Relaxed surfaces of Y3O3N2B (P-6m2)

Miller indices refer to the conventional cell with roughly a = 3.7 Å, c = 11.2 Å. A slab's termination, or an adsorbate's site, needn't be the most stable one. Unless it was free, the lattice is the bulk crystal's, which may come from another functional.

A (10-10) slab (4 B, 8 N, 12 O and 12 Y atoms), relaxed in r2SCAN with the first 12 atoms held:
36
Lattice="3.6723 0 0 0 11.4105 0 0 0 26.9612" pbc="T T F"
O 0 0 11.89
Y 0 3.229 11.89
Y 0 8.182 11.89
N 1.836 4.37 12.951
B 1.836 5.705 12.951
N 1.836 7.041 12.951
Y 0 0 14.011
O 0 2.241 14.011
O 0 9.17 14.011
O 1.836 0 15.071
Y 1.836 3.229 15.071
Y 1.836 8.182 15.071
Y 0 0 7.499
O 0 2.156 7.805
O 0 9.255 7.805
O 1.836 0 8.626
Y 1.836 3.029 8.799
Y 1.836 8.381 8.799
N 0 4.365 9.68
B 0 5.705 9.697
N 0 7.046 9.68
Y 1.836 0 10.813
O 1.836 2.226 10.806
O 1.836 9.184 10.806
N 0 4.375 16.067
B 0 5.705 16.089
N 0 7.036 16.067
O 1.836 2.258 17.082
O 1.836 9.152 17.082
Y 1.836 0 17.367
Y 0 3.254 18.113
Y 0 8.157 18.113
O 0 0 18.376
N 1.836 4.37 19.011
N 1.836 7.041 19.011
B 1.836 5.705 19.08

A (11-20) slab (6 B, 12 N, 18 O and 18 Y atoms), relaxed in r2SCAN:
54
Lattice="6.3606 0 0 0 11.4105 0 0 0 24.4808" pbc="T T F"
Y 0.172 0.044 7.472
O 2.217 0.56 7.618
B 4.032 5.649 7.714
N 4.162 6.984 7.737
O 0.378 9.277 7.659
O 6.342 2.171 7.836
N 3.86 4.321 7.766
Y 2.148 8.014 7.929
Y 2.098 2.918 8.016
Y 5.331 8.301 9.311
O 5.402 11.157 9.305
Y 5.257 3.335 9.395
O 3.156 9.18 9.383
Y 3.256 11.4 9.393
N 1.048 4.362 9.513
B 1.048 5.69 9.538
N 1.014 7.027 9.547
O 3.237 2.187 9.729
Y 0.044 0.005 11.225
O 0.048 2.232 11.235
N 4.19 7.087 11.184
B 4.222 5.754 11.272
O 6.316 9.183 11.296
O 2.18 11.144 11.295
Y 2.124 3.321 11.442
N 4.26 4.42 11.373
Y 2.12 8.325 11.384
Y 5.3 3.079 13.032
N 1.08 6.983 13.043
Y 5.305 8.083 12.973
O 5.36 0.259 13.12
O 3.136 2.221 13.119
B 1.041 5.65 13.143
N 1.01 4.316 13.232
O 3.228 9.172 13.18
Y 3.224 11.399 13.191
O 0.057 9.216 14.687
N 4.194 4.377 14.869
B 4.229 5.714 14.878
N 4.228 7.041 14.903
Y 0.075 0.004 15.022
O 6.336 2.224 15.032
Y 2.076 8.068 15.021
O 2.221 0.246 15.111
Y 2.15 3.103 15.105
Y 5.278 8.486 16.4
Y 5.328 3.39 16.487
N 0.679 7.083 16.649
O 3.161 9.233 16.579
N 0.982 4.419 16.679
B 0.852 5.755 16.701
O 3.558 2.127 16.756
O 5.397 10.843 16.798
Y 3.352 11.36 16.944

A (21-30) slab (9 B, 18 N, 27 O and 27 Y atoms), relaxed in r2SCAN with the first 27 atoms held:
81
Lattice="9.716 0 0 0 11.4105 0 0 0 25.7178" pbc="T T F"
Y 9.022 0 11.256
O 9.022 2.241 11.256
O 9.022 9.17 11.256
O 1.388 0 11.657
Y 1.388 3.229 11.657
Y 1.388 8.182 11.657
N 3.47 4.37 12.058
B 3.47 5.705 12.058
N 3.47 7.041 12.058
Y 5.552 0 12.458
O 5.552 2.241 12.458
O 5.552 9.17 12.458
O 7.634 0 12.859
Y 7.634 3.229 12.859
Y 7.634 8.182 12.859
N 0 4.37 13.26
B 0 5.705 13.26
N 0 7.041 13.26
Y 2.082 0 13.66
O 2.082 2.241 13.66
O 2.082 9.17 13.66
O 4.164 0 14.061
Y 4.164 3.229 14.061
Y 4.164 8.182 14.061
N 6.246 4.37 14.462
B 6.246 5.705 14.462
N 6.246 7.041 14.462
Y 0.147 0 7.528
O 0.038 2.188 7.711
O 0.038 9.222 7.711
O 2.158 0 7.989
Y 2.006 3.137 8.321
Y 2.006 8.273 8.321
N 3.859 4.365 8.487
B 3.885 5.705 8.456
N 3.859 7.045 8.487
Y 6.24 0 8.75
O 6.335 2.134 8.99
O 6.335 9.276 8.99
O 8.388 0 9.151
Y 8.323 2.98 9.338
Y 8.323 8.43 9.338
N 0.62 4.369 9.606
B 0.636 5.705 9.624
N 0.62 7.041 9.606
Y 2.797 0 10.019
O 2.73 2.221 10.085
O 2.73 9.19 10.085
O 4.904 0 10.365
Y 4.899 3.266 10.396
Y 4.899 8.144 10.396
N 6.973 4.369 10.737
B 6.987 5.705 10.743
N 6.973 7.041 10.737
O 8.283 2.236 14.791
O 8.283 9.175 14.791
Y 8.329 0 14.996
O 0.743 0 15.373
Y 0.64 3.176 15.36
Y 0.64 8.234 15.36
N 2.788 4.371 15.658
B 2.8 5.705 15.667
N 2.788 7.04 15.658
O 4.87 2.227 15.961
O 4.87 9.184 15.961
Y 4.966 0 16.193
Y 6.937 3.346 16.387
Y 6.937 8.064 16.387
O 7.033 0 16.625
N 8.902 4.372 16.671
B 8.919 5.705 16.717
N 8.902 7.038 16.671
O 1.574 2.171 17.16
O 1.574 9.239 17.16
Y 1.486 0 17.427
Y 3.546 3.103 17.384
Y 3.546 8.307 17.384
O 3.533 0 17.739
N 5.394 4.363 17.859
B 5.415 5.705 17.916
N 5.394 7.048 17.859

A (10-11) slab (8 B, 16 N, 24 O and 24 Y atoms), relaxed in r2SCAN with the first 32 atoms held:
72
Lattice="7.3446 0 0 1.8362 11.8454 0 0 0 27.5542" pbc="T T F"
Y 1.836 10.138 11.889
Y 5.508 10.138 11.889
N 1.836 2.786 12.041
N 5.508 2.786 12.041
Y 3.672 6.743 12.043
Y 7.345 6.743 12.043
B 1.836 4.073 12.4
B 5.508 4.073 12.4
O 3.672 0.451 12.491
O 7.345 0.451 12.491
N 1.836 5.359 12.758
N 5.508 5.359 12.758
O 3.672 9.853 12.91
O 7.345 9.853 12.91
Y 1.836 1.118 13.777
Y 5.508 1.118 13.777
O 3.672 7.126 14.351
O 7.345 7.126 14.351
Y 3.672 9.284 14.953
Y 7.345 9.284 14.953
N 3.672 1.932 15.105
N 7.345 1.932 15.105
Y 1.836 5.889 15.107
Y 5.508 5.889 15.107
B 3.672 3.219 15.463
B 7.345 3.219 15.463
O 3.672 11.442 15.554
O 7.345 11.442 15.554
N 3.672 4.505 15.822
N 7.345 4.505 15.822
O 1.836 8.999 15.974
O 5.508 8.999 15.974
Y 1.838 2.853 8.107
O 3.671 8.742 8.162
O 7.343 8.803 8.27
Y 3.673 10.815 8.606
Y 7.342 10.923 8.717
N 3.514 3.661 9.127
N 7.501 3.658 9.123
Y 1.83 7.828 9.129
Y 5.513 7.797 9.12
O 1.834 1.139 9.323
B 3.613 4.971 9.391
B 7.403 4.969 9.381
N 7.339 6.278 9.633
N 3.677 6.278 9.651
O 1.885 10.369 9.678
O 5.458 10.382 9.681
O 5.511 0.868 9.854
Y 3.748 1.957 10.797
Y 7.27 1.959 10.797
O 1.835 7.98 11.314
O 5.51 7.978 11.307
Y 3.639 0.268 16.851
Y 7.384 0.265 16.858
O 1.673 6.295 17.298
O 5.681 6.307 17.309
N 1.841 1.424 17.851
Y 7.313 4.931 18.006
Y 3.695 5.262 18.113
Y 1.855 8.35 18.157
Y 5.485 8.371 18.16
N 5.501 1.069 18.277
B 1.901 2.634 18.398
O 1.766 10.562 18.41
O 5.576 10.569 18.414
B 5.457 2.4 18.501
N 5.436 3.726 18.658
N 1.914 3.894 18.836
O 3.676 7.46 18.879
O 7.343 8.59 19.269
Y 7.345 10.874 19.451

A (10-10) slab (12 B, 24 N, 36 O and 36 Y atoms), relaxed in r2SCAN with the first 36 atoms held:
108
Lattice="11.017 0 0 0 11.4105 0 0 0 26.9612" pbc="T T F"
O 0 0 11.89
O 3.672 0 11.89
O 7.345 0 11.89
Y 0 3.229 11.89
Y 3.672 3.229 11.89
Y 7.345 3.229 11.89
Y 0 8.182 11.89
Y 3.672 8.182 11.89
Y 7.345 8.182 11.89
N 1.836 4.37 12.951
N 5.508 4.37 12.951
N 9.181 4.37 12.951
B 1.836 5.705 12.951
B 5.508 5.705 12.951
B 9.181 5.705 12.951
N 1.836 7.041 12.951
N 5.508 7.041 12.951
N 9.181 7.041 12.951
Y 0 0 14.011
Y 3.672 0 14.011
Y 7.345 0 14.011
O 0 2.241 14.011
O 3.672 2.241 14.011
O 7.345 2.241 14.011
O 0 9.17 14.011
O 3.672 9.17 14.011
O 7.345 9.17 14.011
O 1.836 0 15.071
O 5.508 0 15.071
O 9.181 0 15.071
Y 1.836 3.229 15.071
Y 5.508 3.229 15.071
Y 9.181 3.229 15.071
Y 1.836 8.182 15.071
Y 5.508 8.182 15.071
Y 9.181 8.182 15.071
Y 0.001 11.4 7.5
Y 3.672 11.4 7.5
Y 7.345 11.37 7.498
O 7.345 9.211 7.735
O 3.737 2.143 7.811
O 10.952 2.143 7.811
O 0.064 9.251 7.813
O 3.609 9.251 7.813
O 7.345 2.103 7.895
O 1.836 0.168 8.626
O 5.508 11.233 8.626
O 9.181 11.233 8.626
Y 1.836 2.939 8.799
Y 5.515 3.09 8.806
Y 9.174 3.09 8.806
Y 1.836 8.293 8.802
Y 5.501 8.448 8.794
Y 9.188 8.448 8.794
N 0.026 4.351 9.681
N 3.647 4.351 9.681
N 7.345 4.415 9.68
B 3.674 5.691 9.701
B 11.016 5.691 9.701
B 7.345 5.759 9.699
N 3.701 7.032 9.688
N 10.989 7.032 9.688
N 7.345 7.097 9.687
Y 5.509 0.005 10.809
Y 9.181 0.005 10.809
O 1.836 2.214 10.833
O 5.513 2.232 10.79
O 9.176 2.232 10.79
O 1.836 9.174 10.784
O 5.503 9.193 10.832
O 9.186 9.193 10.832
Y 1.836 11.398 10.809
N 7.345 4.511 15.973
N 0.018 6.94 15.981
N 3.655 6.94 15.981
N 3.697 4.284 16.104
N 10.992 4.284 16.104
B 3.675 5.606 16.057
B 11.015 5.606 16.057
B 7.345 5.839 16.064
N 7.345 7.167 16.123
O 1.836 2.226 16.971
O 5.734 2.219 17.07
O 8.955 2.219 17.07
O 5.241 9.17 17.067
O 9.448 9.17 17.067
O 1.836 9.138 17.215
Y 5.515 11.391 17.349
Y 9.174 11.391 17.349
Y 1.836 0.045 17.372
Y 7.345 3.512 18.042
Y 3.689 2.985 18.135
Y 11 2.985 18.135
Y 0.018 7.879 18.068
Y 3.654 7.879 18.068
Y 7.345 8.354 18.167
O 3.69 0.629 18.283
O 10.999 0.629 18.283
O 7.345 10.678 18.255
N 1.836 6.715 18.919
N 5.424 4.38 19.004
N 9.265 4.38 19.004
N 5.581 7.049 19.02
N 9.109 7.049 19.02
N 1.836 4.049 19.106
B 1.836 5.383 19.077
B 5.504 5.712 19.086
B 9.186 5.712 19.086
